Relaxed surfaces of Hg5Sc4Ni2 (I4/mmm)

Miller indices refer to the conventional cell with roughly a = 3.3 Å, c = 39.9 Å. A slab's termination, or an adsorbate's site, needn't be the most stable one. Unless it was free, the lattice is the bulk crystal's, which may come from another functional.

A (001) slab (5 Hg, 2 Ni and 4 Sc atoms), relaxed in r2SCAN:
11
Lattice="3.2342 0 0 0 3.2342 0 0 0 33.4528" pbc="T T F"
Hg 1.334 0 7.099
Hg 1.322 1.617 9.715
Sc 2.939 0 11.704
Ni 1.32 1.617 13.245
Sc 2.936 0 14.748
Hg 1.319 1.617 16.726
Sc 2.936 0 18.705
Ni 1.32 1.617 20.207
Sc 2.939 0 21.749
Hg 1.322 1.617 23.738
Hg 1.334 0 26.354

A (001) slab with Hg2 beyond the crystal's formula (12 Hg, 4 Ni and 8 Sc atoms), relaxed in r2SCAN:
24
Lattice="4.5739 0 0 0 4.5739 0 0 0 37.8273" pbc="T T F"
Hg 0.861 0.853 7.037
Hg 3.146 0.854 9.244
Hg 0.857 3.141 9.247
Hg 1.99 1.995 11.851
Hg 4.3 4.297 11.852
Sc 4.278 2.002 13.876
Sc 2.011 4.291 13.876
Ni 1.874 2.025 15.413
Ni 4.414 4.267 15.413
Sc 4.27 2 16.923
Sc 2.018 4.291 16.924
Hg 1.996 1.997 18.913
Hg 4.292 4.293 18.914
Sc 4.289 2.019 20.904
Sc 1.998 4.271 20.904
Ni 2.022 1.875 22.414
Ni 4.264 4.415 22.414
Sc 4.287 2.012 23.952
Sc 1.998 4.278 23.951
Hg 1.992 1.989 25.976
Hg 4.294 4.299 25.976
Hg 3.148 0.858 28.581
Hg 0.861 3.143 28.583
Hg 0.862 0.854 30.79

A (001) slab with Hg2 beyond the crystal's formula (7 Hg, 2 Ni and 4 Sc atoms), relaxed in r2SCAN:
13
Lattice="3.2342 0 0 0 3.2342 0 0 0 37.8273" pbc="T T F"
Hg 0 0 7.061
Hg 1.617 1.617 9.519
Hg 0 0 11.82
Sc 1.617 1.617 13.876
Ni 0 0 15.411
Sc 1.617 1.617 16.935
Hg 0 0 18.914
Sc 1.617 1.617 20.892
Ni 0 0 22.416
Sc 1.617 1.617 23.951
Hg 0 0 26.007
Hg 1.617 1.617 28.308
Hg 0 0 30.766

A (001) slab (10 Hg, 4 Ni and 8 Sc atoms), relaxed in r2SCAN:
22
Lattice="4.5739 0 0 0 4.5739 0 0 0 37.8273" pbc="T T F"
Hg 0 0 7.812
Hg 0 2.287 9.751
Hg 2.287 2.287 11.831
Hg 0 0 11.867
Sc 2.287 0 13.852
Sc 0 2.287 13.905
Ni 0 0 15.409
Ni 2.287 2.287 15.409
Sc 2.287 0 16.907
Sc 0 2.287 16.942
Hg 0 0 18.914
Hg 2.287 2.287 18.914
Sc 2.287 0 20.92
Sc 0 2.287 20.886
Ni 0 0 22.419
Ni 2.287 2.287 22.418
Sc 0 2.287 23.922
Sc 2.287 0 23.975
Hg 0 0 25.961
Hg 2.287 2.287 25.997
Hg 0 2.287 28.077
Hg 0 0 30.015

A (001) slab with Hg2 beyond the crystal's formula (12 Hg, 4 Ni and 8 Sc atoms), relaxed in r2SCAN:
24
Lattice="4.5739 0 0 0 4.5739 0 0 0 37.8273" pbc="T T F"
Hg 0 0 7.695
Hg 2.287 2.287 7.695
Hg 0 2.287 9.796
Hg 0 0 11.86
Hg 2.287 2.287 11.86
Sc 2.287 0 13.866
Sc 0 2.287 13.899
Ni 0 0 15.412
Ni 2.287 2.287 15.412
Sc 2.287 0 16.915
Sc 0 2.287 16.94
Hg 0 0 18.914
Hg 2.287 2.287 18.914
Sc 2.287 0 20.912
Sc 0 2.287 20.888
Ni 0 0 22.416
Ni 2.287 2.287 22.416
Sc 0 2.287 23.928
Sc 2.287 0 23.961
Hg 0 0 25.967
Hg 2.287 2.287 25.967
Hg 0 2.287 28.031
Hg 0 0 30.132
Hg 2.287 2.287 30.132

A (001) slab with Hg3Ni2Sc4 beyond the crystal's formula (18 Hg, 8 Ni and 16 Sc atoms), relaxed in r2SCAN:
42
Lattice="4.5739 0 0 0 4.5739 0 0 0 54.1929" pbc="T T F"
Hg 0 0 7.511
Hg 2.287 0 9.671
Hg 0 2.287 9.671
Sc 2.287 2.287 11.648
Sc 0 0 11.746
Ni 2.287 0 13.226
Ni 0 2.287 13.226
Sc 2.287 2.287 14.714
Sc 0 0 14.774
Hg 2.287 0 16.733
Hg 0 2.287 16.734
Sc 0 0 18.732
Sc 2.287 2.287 18.718
Ni 2.287 0 20.244
Ni 0 2.287 20.241
Sc 0 0 21.784
Sc 2.287 2.287 21.77
Hg 2.287 0 23.805
Hg 0 2.287 23.805
Hg 0 0 26.004
Hg 2.287 2.287 26.004
Hg 2.287 0 28.189
Hg 0 2.287 28.188
Hg 0 0 30.388
Hg 2.287 2.287 30.388
Sc 2.287 0 32.409
Sc 0 2.287 32.423
Ni 0 0 33.948
Ni 2.287 2.287 33.952
Sc 2.287 0 35.461
Sc 0 2.287 35.475
Hg 0 0 37.46
Hg 2.287 2.287 37.459
Sc 2.287 0 39.419
Sc 0 2.287 39.479
Ni 0 0 40.967
Ni 2.287 2.287 40.967
Sc 2.287 0 42.447
Sc 0 2.287 42.545
Hg 0 0 44.522
Hg 2.287 2.287 44.522
Hg 2.287 0 46.682

A (001) slab with Hg4 beyond the crystal's formula (14 Hg, 4 Ni and 8 Sc atoms), relaxed in r2SCAN:
26
Lattice="4.5739 0 0 0 4.5739 0 0 0 42.2361" pbc="T T F"
Hg 0.784 3.257 8.678
Hg 3.071 0.97 9.179
Hg 0.783 0.964 11.497
Hg 3.07 3.252 11.495
Hg 4.214 2.112 14.064
Hg 1.941 4.401 14.064
Sc 1.921 2.11 16.092
Sc 4.233 4.401 16.092
Ni 4.07 2.142 17.622
Ni 2.086 4.369 17.623
Sc 1.912 2.108 19.133
Sc 4.245 4.404 19.133
Hg 4.205 2.117 21.118
Hg 1.952 4.394 21.118
Sc 1.912 2.107 23.103
Sc 4.245 4.405 23.103
Ni 4.073 2.148 24.613
Ni 2.085 4.363 24.614
Sc 1.924 2.109 26.144
Sc 4.236 4.401 26.144
Hg 4.217 2.111 28.172
Hg 1.945 4.399 28.172
Hg 0.795 0.964 30.739
Hg 3.08 3.25 30.741
Hg 3.089 0.962 33.057
Hg 0.803 3.25 33.559

A (001) slab with Hg6 beyond the crystal's formula (16 Hg, 4 Ni and 8 Sc atoms), relaxed in r2SCAN:
28
Lattice="4.5739 0 0 0 4.5739 0 0 0 42.2361" pbc="T T F"
Hg 0.67 0.674 6.675
Hg 2.958 0.687 8.948
Hg 0.683 2.963 8.949
Hg 1.178 1.18 11.539
Hg 3.473 3.475 11.517
Hg 4.384 2.096 14.048
Hg 2.094 4.381 14.048
Sc 2.118 2.113 16.083
Sc 4.382 4.387 16.082
Ni 4.532 2.041 17.615
Ni 1.969 4.461 17.614
Sc 2.129 2.118 19.124
Sc 4.374 4.384 19.125
Hg 4.41 2.1 21.114
Hg 2.094 4.404 21.115
Sc 2.128 2.121 23.105
Sc 4.376 4.384 23.106
Ni 4.526 2.029 24.617
Ni 1.981 4.477 24.615
Sc 2.123 2.117 26.147
Sc 4.392 4.394 26.15
Hg 4.417 2.117 28.182
Hg 2.117 4.413 28.182
Hg 0.77 0.768 30.712
Hg 3.07 3.068 30.695
Hg 3.654 1.375 33.311
Hg 1.377 3.652 33.31
Hg 3.665 3.663 35.579
